Relaxed crystal structures

Sr3ErRhO6 (R-3c), relaxed in r2SCAN:
{"group": "R-3c", "cell": {"a": 9.761, "c": 11.262}, "sites": [["Sr", "18e", 0.3694, 0, 0.25], ["Er", "6a", 0, 0, 0.25], ["Rh", "6b", 0, 0, 0], ["O", "36f", 0.022, 0.1778, 0.3863]]}

BaEr2O4 (Pnma), relaxed in r2SCAN:
{"group": "Pnma", "cell": {"a": 10.338, "b": 3.411, "c": 11.998}, "sites": [["Ba", "4c", 0.7533, 0.25, 0.6495], ["Er", "4c", 0.422, 0.25, 0.1084], ["Er", "4c", 0.427, 0.25, 0.6108], ["O", "4c", 0.2094, 0.25, 0.1562], ["O", "4c", 0.1142, 0.25, 0.4822], ["O", "4c", 0.5189, 0.25, 0.7828], ["O", "4c", 0.4302, 0.25, 0.426]]}

ErPO4 (I41/amd), relaxed in r2SCAN:
{"group": "I4_1/amd", "origin": 2, "cell": {"a": 6.833, "c": 5.97}, "sites": [["Er", "4a", 0, 0.75, 0.125], ["P", "4b", 0, 0.25, 0.375], ["O", "16h", 0, 0.074, 0.2137]]}

PbErBiO4 (P42/m), relaxed in r2SCAN:
{"group": "P4_2/m", "cell": {"a": 8.97, "c": 6.67}, "sites": [["Er", "4i", 0, 0.5, 0.2511], ["Pb", "4j", 0.166, 0.1504, 0], ["Bi", "4j", 0.3353, 0.6837, 0], ["O", "4j", 0.4128, 0.1402, 0], ["O", "4j", 0.1074, 0.6248, 0], ["O", "8k", 0.1656, 0.3125, 0.264]]}

Tl3ErTeO6 (R-3c), relaxed in r2SCAN:
{"group": "R-3c", "cell": {"a": 10.872, "c": 11.554}, "sites": [["Tl", "18e", 0.3579, 0, 0.25], ["Er", "6a", 0, 0, 0.25], ["Te", "6b", 0, 0, 0], ["O", "36f", 0.0052, 0.1433, 0.3948]]}

BaErO2F (Pnma), relaxed in r2SCAN:
{"group": "Pnma", "cell": {"a": 8.429, "b": 3.445, "c": 11.433}, "sites": [["Ba", "4c", 0.4704, 0.25, 0.8282], ["Er", "4c", 0.1637, 0.25, 0.0315], ["F", "4c", 0.2763, 0.25, 0.2096], ["O", "4c", 0.1729, 0.25, 0.4787], ["O", "4c", -0.0208, 0.25, 0.8992]]}

Ba3ErRhO6 (R-3c), relaxed in r2SCAN:
{"group": "R-3c", "cell": {"a": 10.283, "c": 11.49}, "sites": [["Ba", "18e", 0.3677, 0, 0.25], ["Er", "6a", 0, 0, 0.25], ["Rh", "6b", 0, 0, 0], ["O", "36f", 0.0185, 0.1674, 0.3849]]}

ErVO4 (I41/amd), relaxed in r2SCAN:
{"group": "I4_1/amd", "origin": 2, "cell": {"a": 7.058, "c": 6.232}, "sites": [["Er", "4a", 0, 0.75, 0.125], ["V", "4b", 0, 0.25, 0.375], ["O", "16h", 0, 0.0646, 0.1995]]}

Pb3ErRhO6 (R-3c), relaxed in r2SCAN:
{"group": "R-3c", "cell": {"a": 10.02, "c": 11.192}, "sites": [["Pb", "18e", 0.3513, 0, 0.25], ["Er", "6a", 0, 0, 0.25], ["Rh", "6b", 0, 0, 0], ["O", "36f", 0.0322, 0.1785, 0.3855]]}

TlPbErO3 (Pnma), relaxed in r2SCAN:
{"group": "Pnma", "cell": {"a": 10.354, "b": 3.421, "c": 12.121}, "sites": [["Tl", "4c", 0.3872, 0.75, 0.1073], ["Pb", "4c", 0.2548, 0.75, 0.3521], ["Er", "4c", 0.0591, 0.25, 0.1122], ["O", "4c", 0.8815, 0.25, 0.9994], ["O", "4c", 0.2385, 0.25, 0.2145], ["O", "4c", 0.9621, 0.75, 0.2]]}

TlPbErO3 (Pnma), relaxed in PBEsol:
{"group": "Pnma", "cell": {"a": 10.31, "b": 3.407, "c": 11.945}, "sites": [["Tl", "4c", 0.3892, 0.75, 0.1044], ["Pb", "4c", 0.2576, 0.75, 0.3533], ["Er", "4c", 0.0613, 0.25, 0.1132], ["O", "4c", 0.881, 0.25, 1.0017], ["O", "4c", 0.2427, 0.25, 0.2126], ["O", "4c", 0.967, 0.75, 0.2021]]}

Sr3ErCrO6 (R-3c), relaxed in r2SCAN:
{"group": "R-3c", "cell": {"a": 9.75, "c": 11.21}, "sites": [["Sr", "18e", 0.3664, 0, 0.25], ["Er", "6a", 0, 0, 0.25], ["Cr", "6b", 0, 0, 0], ["O", "36f", 0.0204, 0.1735, 0.3895]]}

ErBiO3 (Pnma), relaxed in r2SCAN:
{"group": "Pnma", "cell": {"a": 8.331, "b": 3.432, "c": 10.716}, "sites": [["Er", "4c", 0.1731, 0.25, 0.0316], ["Bi", "4c", 0.4887, 0.75, 0.1727], ["O", "4c", 0.0245, 0.75, 0.1076], ["O", "4c", 0.3397, 0.75, -0.0084], ["O", "4c", 0.3306, 0.25, 0.206]]}
